Relaxed structures: R-3m Bi2Se3(0001) on P63/mmc K3As(0001)

7 cells of Bi2Se3(0001) on 4 of K3As(0001), with [1-540] along [11-20]; the film is strained by +4.9% and +4.9% in the plane and −5.5% along its normal. The learned potential PET-MAD placed the film on the substrate, for up to three pairs of terminations. DFT then relaxed up to 6 Å on each side of the interface, with the rest of the substrate held and the rest of the film rigid, and the same atoms of each slab alone.

The interface (20 As, 42 Bi, 60 K and 63 Se atoms), relaxed in r2SCAN+rVV10:
185
Lattice="11.5095 0 0 -5.7547 9.9675 0 0 0 64.8" pbc="T T F"
K 0.006 3.327 6.738
K 5.761 3.327 6.738
K -2.871 8.311 6.738
K 2.884 8.311 6.738
K 0.006 0.001 8.496
K 5.761 0.001 8.496
As 2.871 1.655 8.491
As 8.626 1.655 8.491
K -2.871 4.985 8.496
K 2.884 4.985 8.496
As -0.006 6.639 8.491
As 5.749 6.639 8.491
K -0.001 3.322 10.236
K 5.753 3.322 10.236
K -2.879 8.306 10.236
K 2.876 8.306 10.236
K 2.877 1.661 11.92
K 8.632 1.661 11.92
K 0 6.645 11.92
K 5.755 6.645 11.92
K 0 0 13.63
K 5.755 0 13.63
As 0 3.322 13.63
As 5.755 3.322 13.63
K -2.877 4.984 13.63
K 2.877 4.984 13.63
As -2.877 8.306 13.63
As 2.877 8.306 13.63
K 2.877 1.661 15.338
K 8.632 1.661 15.338
K 0 6.645 15.338
K 5.755 6.645 15.338
K 0 3.322 17.005
K 5.755 3.322 17.005
K -2.877 8.306 17.005
K 2.877 8.306 17.005
K 0 0 18.715
K 5.755 0 18.715
As 2.877 1.661 18.715
As 8.632 1.661 18.715
K -2.877 4.984 18.715
K 2.877 4.984 18.715
As 0 6.645 18.715
As 5.755 6.645 18.715
K 0 3.322 20.424
K 5.755 3.322 20.424
K -2.877 8.306 20.424
K 2.877 8.306 20.424
K 2.877 1.661 22.09
K 8.632 1.661 22.09
K 0 6.645 22.09
K 5.755 6.645 22.09
K 0 0 23.799
K 5.755 0 23.799
As 0 3.322 23.799
As 5.755 3.322 23.799
K -2.877 4.984 23.799
K 2.877 4.984 23.799
As -2.877 8.306 23.799
As 2.877 8.306 23.799
K 2.877 1.661 25.509
K 8.632 1.661 25.509
K 0 6.645 25.509
K 5.755 6.645 25.509
K 0.012 3.322 27.32
K 5.72 3.546 27.382
K -3.044 8.159 27.382
K 3.107 8.236 27.39
K 0.014 9.963 28.123
As 5.766 6.642 28.732
As 2.858 1.584 28.766
As 8.601 1.728 28.759
As 0.082 6.646 28.763
K 8.296 4.887 30.018
K 2.972 5.369 30.043
K -5.469 9.705 30.034
K 0.015 3.324 30.738
K 5.123 2.41 30.993
K -1.728 8.22 31
K 2.419 9.367 31.016
Se 5.77 0.015 33.117
Se 9.926 1.407 33.071
Se 2.486 2.909 33.066
Se 6.626 4.305 33.109
Se -0.848 5.684 33.064
Se 3.313 7.097 33.11
Se -4.129 8.571 33.109
Bi 3.256 0.506 34.601
Bi 7.439 1.966 34.604
Bi 0.015 3.352 34.646
Bi 4.138 4.757 34.616
Bi -3.264 6.215 34.614
Bi 0.86 7.579 34.603
Bi 4.931 9.044 34.62
Se 0.845 0.982 36.316
Se 4.977 2.394 36.31
Se 9.062 3.818 36.315
Se 1.655 5.251 36.313
Se 5.772 6.667 36.347
Se -1.634 8.12 36.311
Se 2.465 9.498 36.313
Bi 5.772 0.035 38.223
Bi 9.882 1.459 38.223
Bi 2.483 2.883 38.223
Bi 6.594 4.307 38.223
Bi -0.805 5.731 38.223
Bi 3.305 7.155 38.223
Bi -4.094 8.579 38.223
Se 3.306 0.509 39.675
Se 7.416 1.933 39.675
Se 0.017 3.357 39.675
Se 4.128 4.781 39.675
Se -3.271 6.205 39.675
Se 0.839 7.628 39.675
Se 4.95 9.053 39.675
Se 0.84 0.984 42.28
Se 4.951 2.408 42.28
Se 9.061 3.832 42.28
Se 1.663 5.255 42.28
Se 5.773 6.679 42.28
Se -1.626 8.103 42.28
Se 2.485 9.527 42.28
Bi 5.773 0.037 43.732
Bi 9.884 1.461 43.732
Bi 2.485 2.885 43.732
Bi 6.596 4.309 43.732
Bi -0.804 5.733 43.732
Bi 3.307 7.157 43.732
Bi -4.092 8.581 43.732
Se 3.306 0.508 45.579
Se 7.417 1.932 45.579
Se 0.018 3.356 45.579
Se 4.128 4.78 45.579
Se -3.271 6.204 45.579
Se 0.84 7.628 45.579
Se 4.95 9.052 45.579
Bi 0.839 0.985 47.426
Bi 4.949 2.409 47.426
Bi 9.06 3.833 47.426
Bi 1.661 5.257 47.426
Bi 5.772 6.681 47.426
Bi -1.627 8.104 47.426
Bi 2.483 9.528 47.426
Se 5.772 0.034 48.879
Se 9.883 1.458 48.879
Se 2.484 2.882 48.879
Se 6.594 4.306 48.879
Se -0.805 5.73 48.879
Se 3.306 7.154 48.879
Se -4.093 8.578 48.879
Se 3.307 0.509 51.483
Se 7.417 1.933 51.483
Se 0.018 3.357 51.483
Se 4.129 4.781 51.483
Se -3.27 6.205 51.483
Se 0.84 7.629 51.483
Se 4.951 9.053 51.483
Bi 0.841 0.987 52.935
Bi 4.951 2.411 52.935
Bi 9.062 3.835 52.935
Bi 1.663 5.258 52.935
Bi 5.773 6.682 52.935
Bi -1.626 8.106 52.935
Bi 2.485 9.53 52.935
Se 5.772 0.04 54.758
Se 9.882 1.464 54.758
Se 2.483 2.888 54.758
Se 6.594 4.311 54.758
Se -0.805 5.735 54.758
Se 3.305 7.159 54.758
Se -4.093 8.583 54.758
Bi 3.302 0.517 56.619
Bi 7.412 1.941 56.619
Bi 0.013 3.365 56.619
Bi 4.124 4.789 56.619
Bi -3.275 6.213 56.619
Bi 0.836 7.637 56.619
Bi 4.946 9.061 56.619
Se 0.836 0.993 58.042
Se 4.946 2.417 58.042
Se 9.057 3.841 58.042
Se 1.658 5.265 58.042
Se 5.768 6.689 58.042
Se -1.631 8.113 58.042
Se 2.48 9.537 58.042

The strained slab of R-3m Bi2Se3(0001) alone (42 Bi and 63 Se atoms), relaxed in r2SCAN+rVV10:
105
Lattice="11.5095 0 0 -5.7547 9.9675 0 0 0 38.4" pbc="T T F"
Se 5.769 0.018 6.705
Se 9.879 1.442 6.705
Se 2.48 2.866 6.705
Se 6.591 4.29 6.705
Se -0.808 5.714 6.705
Se 3.302 7.138 6.705
Se -4.097 8.562 6.705
Bi 3.301 0.494 8.144
Bi 7.412 1.918 8.144
Bi 0.013 3.342 8.144
Bi 4.123 4.766 8.144
Bi -3.275 6.19 8.144
Bi 0.835 7.614 8.144
Bi 4.946 9.038 8.144
Se 0.836 0.965 9.997
Se 4.947 2.389 9.997
Se 9.058 3.813 9.997
Se 1.658 5.237 9.997
Se 5.769 6.661 9.997
Se -1.63 8.085 9.997
Se 2.481 9.509 9.997
Bi 5.767 0.015 11.844
Bi 9.877 1.439 11.844
Bi 2.478 2.863 11.844
Bi 6.589 4.287 11.844
Bi -0.81 5.711 11.844
Bi 3.3 7.135 11.844
Bi -4.098 8.559 11.844
Se 3.301 0.489 13.296
Se 7.411 1.913 13.296
Se 0.012 3.337 13.296
Se 4.123 4.761 13.296
Se -3.276 6.184 13.296
Se 0.835 7.608 13.296
Se 4.945 9.032 13.296
Se 0.836 0.964 15.901
Se 4.946 2.387 15.901
Se 9.057 3.811 15.901
Se 1.658 5.235 15.901
Se 5.768 6.659 15.901
Se -1.631 8.083 15.901
Se 2.48 9.507 15.901
Bi 5.769 0.017 17.353
Bi 9.879 1.441 17.353
Bi 2.48 2.865 17.353
Bi 6.591 4.289 17.353
Bi -0.808 5.713 17.353
Bi 3.302 7.137 17.353
Bi -4.097 8.561 17.353
Se 3.301 0.488 19.2
Se 7.412 1.912 19.2
Se 0.013 3.336 19.2
Se 4.123 4.76 19.2
Se -3.276 6.184 19.2
Se 0.835 7.608 19.2
Se 4.946 9.032 19.2
Bi 0.834 0.965 21.047
Bi 4.945 2.389 21.047
Bi 9.055 3.813 21.047
Bi 1.656 5.237 21.047
Bi 5.767 6.66 21.047
Bi -1.632 8.084 21.047
Bi 2.478 9.508 21.047
Se 5.767 0.014 22.5
Se 9.878 1.438 22.5
Se 2.479 2.862 22.5
Se 6.589 4.286 22.5
Se -0.81 5.71 22.5
Se 3.301 7.134 22.5
Se -4.098 8.558 22.5
Se 3.302 0.489 25.104
Se 7.412 1.913 25.104
Se 0.013 3.337 25.104
Se 4.124 4.761 25.104
Se -3.275 6.185 25.104
Se 0.836 7.609 25.104
Se 4.946 9.032 25.104
Bi 0.836 0.967 26.556
Bi 4.946 2.39 26.556
Bi 9.057 3.814 26.556
Bi 1.658 5.238 26.556
Bi 5.769 6.662 26.556
Bi -1.63 8.086 26.556
Bi 2.48 9.51 26.556
Se 5.767 0.02 28.379
Se 9.878 1.444 28.379
Se 2.479 2.867 28.379
Se 6.589 4.291 28.379
Se -0.81 5.715 28.379
Se 3.301 7.139 28.379
Se -4.098 8.563 28.379
Bi 3.297 0.497 30.24
Bi 7.408 1.921 30.24
Bi 0.009 3.345 30.24
Bi 4.119 4.769 30.24
Bi -3.28 6.193 30.24
Bi 0.831 7.617 30.24
Bi 4.941 9.04 30.24
Se 0.831 0.973 31.663
Se 4.942 2.397 31.663
Se 9.052 3.821 31.663
Se 1.653 5.245 31.663
Se 5.764 6.669 31.663
Se -1.635 8.093 31.663
Se 2.475 9.517 31.663
